Relaxed structures: Ca0.5Pb0.5TiO3/YAl0.25In0.75O3 on LSAT(001)

Each layer is strained to the substrate's lattice, and an alloy is one ordered cell. In a superlattice, the layers' middles were held while the interfaces relaxed.

Bulk Ca0.5Pb0.5TiO3, strained in its (001) plane, started from a⁻a⁻c⁺ tilts (Ca0.5Pb0.5TiO3), relaxed in r2SCAN:
{"group": "P2_1/m", "cell": {"a": 5.463, "b": 7.796, "c": 5.463, "beta": 90.0}, "sites": [["Ca", "2e", 0.4966, 0.75, 0.9805], ["O", "2e", 0.0547, 0.75, 0.9825], ["O", "2e", 0.4599, 0.75, 0.533], ["O", "4f", 0.2267, 0.0131, 0.2734], ["O", "4f", 0.2837, 0.0347, 0.7837], ["Pb", "2e", 0.0055, 0.25, 0.5106], ["Ti", "2a", 0, 0, 0], ["Ti", "2d", 0.5, 0, 0.5]]}

Bulk Ca0.5Pb0.5TiO3, strained in its (001) plane, started from a⁻a⁻c⁻ tilts (Ca0.5Pb0.5TiO3), relaxed in r2SCAN:
{"group": "P2/c", "cell": {"a": 5.463, "b": 5.463, "c": 7.822, "beta": 90.3}, "sites": [["Ca", "2f", 0.5, 0.4938, 0.75], ["O", "2e", 0, 0.467, 0.75], ["O", "2f", 0.5, 0.0446, 0.75], ["O", "4g", 0.2223, 0.2221, 0.0174], ["O", "4g", 0.289, 0.2889, 0.4809], ["Pb", "2e", 0, 0.0007, 0.75], ["Ti", "2c", 0, 0.5, 0], ["Ti", "2d", 0.5, 0, 0]]}

Bulk YAl0.25In0.75O3, strained in its (001) plane, started from a⁻a⁻c⁻ tilts (YAl0.25In0.75O3), relaxed in r2SCAN:
{"group": "P-1", "cell": {"a": 5.463, "b": 5.463, "c": 8.164, "alpha": 90.48, "beta": 90.51, "gamma": 90.0}, "sites": [["Al", "1h", 0.5, 0.5, 0.5], ["In", "1a", 0, 0, 0], ["In", "1b", 0, 0, 0.5], ["In", "1e", 0.5, 0.5, 0], ["O", "2i", 0.0555, 0.1297, 0.7481], ["O", "2i", 0.1971, 0.6941, 0.915], ["O", "2i", 0.2134, 0.6794, 0.5587], ["O", "2i", 0.3033, 0.1967, 0.0866], ["O", "2i", 0.3132, 0.2188, 0.4416], ["O", "2i", 0.449, 0.6287, 0.2682], ["Y", "2i", 0.0607, 0.4806, 0.2656], ["Y", "2i", 0.4452, 0.9761, 0.7368]]}

A superlattice of the two layers (3 Al, 5 Ca, 10 In, 72 O, 6 Pb, 11 Ti and 13 Y atoms), relaxed in r2SCAN:
120
Lattice="5.463 0 0 0 5.463 0 0.2253 0.236 47.97" pbc="T T T"
O 4.55 3.704 0.022
O 3.712 0.842 0.217
Pb 5.433 2.701 1.921
O 0.352 5.369 1.859
O 2.496 2.931 1.99
Ca 2.682 5.37 2.109
O 3.99 1.184 3.638
O 4.283 3.96 3.745
Ti 5.435 0.02 3.884
Ti 2.696 2.757 3.884
O 1.336 1.42 4.013
O 1.592 4.263 4.18
O 5.171 0.067 5.836
Pb 5.469 2.811 5.845
Ca 2.723 0.139 5.875
O 2.987 2.56 5.858
O 1.55 4.281 7.526
O 1.238 1.493 7.694
Ti 2.732 2.732 7.796
Ti 5.463 5.463 7.796
O 4.225 3.97 7.899
O 3.913 1.182 8.067
Pb 5.433 2.673 9.745
O 2.513 2.912 9.745
O 0.299 5.368 9.745
Ca 2.713 5.356 9.745
O 3.913 1.182 11.424
O 4.225 3.97 11.592
Ti 2.732 2.732 11.695
Ti 5.463 5.463 11.695
O 1.238 1.493 11.797
O 1.55 4.281 11.965
Ca 2.75 0.107 13.644
O 5.164 0.095 13.644
O 2.95 2.551 13.644
Pb 5.493 2.79 13.644
O 1.531 4.3 15.314
O 1.225 1.508 15.455
Ti 2.746 2.692 15.598
Ti 5.494 5.443 15.587
O 4.194 4.003 15.722
O 3.902 1.205 15.843
Ca 2.703 5.328 17.444
Pb 5.447 2.678 17.493
O 2.439 2.895 17.512
O 0.326 5.424 17.53
O 3.822 1.138 19.118
O 4.22 3.964 19.225
Ti 2.741 2.841 19.495
Ti 5.329 5.551 19.481
O 1.169 1.517 19.743
O 1.573 4.344 19.8
Y 2.601 0.294 21.335
O 3.134 2.531 21.297
O 4.863 5.531 21.365
Pb 5.554 2.891 21.465
O 1.272 1.544 22.883
O 1.917 4.485 23.006
In 5.567 5.427 23.537
In 2.791 2.72 23.629
O 3.968 1.128 24.248
O 4.496 3.814 24.241
O 0.798 0.322 25.602
Y 5.417 2.443 25.711
O 2.117 3.032 25.725
Y 2.918 5.169 25.654
O 3.776 1.201 27.122
O 4.339 3.793 27.126
Al 2.807 2.784 27.602
In 5.536 5.504 27.598
O 1.255 1.774 28.053
O 1.824 4.347 28.073
Y 2.704 0.4 29.489
O 3.508 2.522 29.471
Y 0.204 3.102 29.512
O 4.825 5.228 29.606
O 1.155 1.741 30.937
O 1.752 4.471 30.949
In 2.818 2.822 31.644
In 5.55 5.554 31.644
O 3.885 1.174 32.338
O 4.481 3.903 32.35
O 0.812 0.412 33.7
Y 5.437 2.542 33.792
O 2.134 3.121 33.833
Y 2.943 5.242 33.812
O 3.829 1.289 35.247
O 4.385 3.875 35.249
Al 2.853 2.859 35.725
In 5.584 5.59 35.725
O 1.321 1.842 36.202
O 1.877 4.429 36.204
Y 2.763 0.476 37.638
O 3.572 2.597 37.618
Y 0.268 3.175 37.659
O 4.893 5.305 37.75
O 1.224 1.81 39.095
O 1.81 4.54 39.112
In 2.875 2.897 39.817
In 5.612 5.63 39.812
O 3.948 1.255 40.509
O 4.531 3.989 40.537
O 0.88 0.498 41.862
Y 5.476 2.621 41.981
O 2.179 3.2 42.02
Y 3.007 5.319 41.989
O 3.884 1.366 43.408
O 4.435 3.956 43.448
Al 2.872 2.924 43.9
In 5.656 5.668 43.881
O 1.355 1.913 44.404
O 1.92 4.504 44.402
O 3.54 2.686 45.731
Y 2.82 0.515 45.862
Y 0.254 3.253 45.871
O 5.012 5.466 45.919
O 1.208 1.736 47.341
O 1.736 4.599 47.307
In 2.94 2.96 47.824
Ti 5.573 5.677 47.878
